Relaxed surfaces of Y2IClO2 (P4mm)

Miller indices refer to the conventional cell with roughly a = 3.9 Å, c = 8.3 Å. A slab's termination, or an adsorbate's site, needn't be the most stable one. Unless it was free, the lattice is the bulk crystal's, which may come from another functional.

A (001) slab (2 Cl, 2 I, 4 O and 4 Y atoms), relaxed in r2SCAN+rVV10 with the first 4 atoms held:
12
Lattice="3.8636 0 0 0 3.8636 0 0 0 29.0734" pbc="T T F"
Y 0 0 11.787
Cl 1.932 1.932 13.181
I 0 0 15.892
Y 1.932 1.932 17.804
I 0 0 7.648
Y 1.932 1.932 9.561
O 1.932 0 10.669
O 0 1.932 10.669
O 1.932 0 18.912
O 0 1.932 18.912
Y 0 0 20.026
Cl 1.932 1.932 21.488

A (100) slab (10 Cl, 10 I, 20 O and 20 Y atoms), relaxed in r2SCAN+rVV10 with the first 30 atoms held:
60
Lattice="3.8636 0 0 0 16.4839 0 0 0 34.618" pbc="T T F"
Y 0 1.098 13.445
I 0 5.203 13.445
O 1.932 8.21 13.445
Y 0 9.34 13.445
I 0 13.445 13.445
O 1.932 16.452 13.445
Cl 1.932 2.493 15.377
Y 1.932 7.116 15.377
O 0 8.21 15.377
Cl 1.932 10.735 15.377
Y 1.932 15.357 15.377
O 0 16.452 15.377
Y 0 1.098 17.309
I 0 5.203 17.309
O 1.932 8.21 17.309
Y 0 9.34 17.309
I 0 13.445 17.309
O 1.932 16.452 17.309
Cl 1.932 2.493 19.241
Y 1.932 7.116 19.241
O 0 8.21 19.241
Cl 1.932 10.735 19.241
Y 1.932 15.357 19.241
O 0 16.452 19.241
Y 0 1.098 21.173
I 0 5.203 21.173
O 1.932 8.21 21.173
Y 0 9.34 21.173
I 0 13.445 21.173
O 1.932 16.452 21.173
O 0 16.033 7.581
Y 1.932 15.186 7.708
Cl 1.932 2.166 8.058
I 0 12.704 8.533
Y 0 0.887 9.48
I 0 5.538 9.496
O 1.932 8.709 9.513
O 1.932 16.019 9.6
Y 0 9.557 9.787
Y 1.932 7.182 11.309
Cl 1.932 2.317 11.523
O 0 8.329 11.504
O 0 16.31 11.513
Cl 1.932 10.947 11.627
Y 1.932 15.292 11.649
Cl 1.932 2.705 22.991
Y 1.932 7.05 22.969
O 0 0.087 23.115
O 0 8.068 23.105
Cl 1.932 10.559 23.095
Y 1.932 15.424 23.309
Y 0 1.315 24.831
O 1.932 7.777 25.018
O 1.932 0.467 25.105
Y 0 9.129 25.138
I 0 13.78 25.122
I 0 4.462 26.085
Cl 1.932 10.408 26.56
Y 1.932 6.944 26.91
O 0 7.791 27.037

A (103) slab (5 Cl, 5 I, 10 O and 10 Y atoms), relaxed in r2SCAN+rVV10 with the first 12 atoms held:
30
Lattice="3.8636 0 0 0 14.2224 0 0 0 25.587" pbc="T T F"
Y 0 11.71 11.022
Cl 1.932 14.093 11.038
O 0 9.481 11.22
I 0 3.015 12.128
O 1.932 7.907 12.34
Y 1.932 5.698 12.567
Y 0 8.561 13.26
Cl 1.932 10.944 13.277
O 0 6.332 13.459
I 0 14.089 14.367
O 1.932 4.758 14.579
Y 1.932 2.549 14.806
I 0 9.548 7.355
O 1.932 14.092 7.699
Y 1.932 12.018 8.142
Y 0 0.608 8.629
Cl 1.932 2.618 8.823
O 0 12.62 8.988
I 0 6.243 9.809
O 1.932 11.032 10.112
Y 1.932 8.842 10.332
Y 0 5.434 15.454
Cl 1.932 7.696 15.643
O 0 3.222 15.688
O 1.932 1.599 16.815
I 0 11.124 17.056
Y 1.932 13.611 17.192
Y 0 2.252 17.644
O 0 0.138 18.063
Cl 1.932 4.425 18.081

A (102) slab (5 Cl, 5 I, 10 O and 10 Y atoms), relaxed in r2SCAN+rVV10 with the first 8 atoms held:
30
Lattice="3.8636 0 0 0 11.2978 0 0 0 27.9836" pbc="T T F"
O 0 7.311 11.878
O 1.932 5.99 13.287
Cl 1.932 9.152 13.605
Y 1.932 3.87 13.948
I 0 1.153 14.049
Y 0 6.814 14.06
O 0 4.668 14.696
O 1.932 3.347 16.106
O 1.932 11.049 7.463
Cl 1.932 2.665 8.078
I 0 6.547 8.117
Y 0 0.656 8.193
Y 1.932 9.113 8.37
O 0 9.91 9.054
O 1.932 8.603 10.495
Cl 1.932 0.367 10.839
Y 1.932 6.505 11.136
I 0 3.845 11.196
Y 0 9.48 11.255
Cl 1.932 6.461 16.506
Y 1.932 1.183 16.716
Y 0 4.186 16.844
I 0 9.811 17.01
O 0 2.03 17.435
O 1.932 0.738 18.914
Cl 1.932 3.79 19.462
Y 0 1.58 19.564
Y 1.932 10.01 19.863
I 0 7.557 20.287
O 0 10.943 20.514
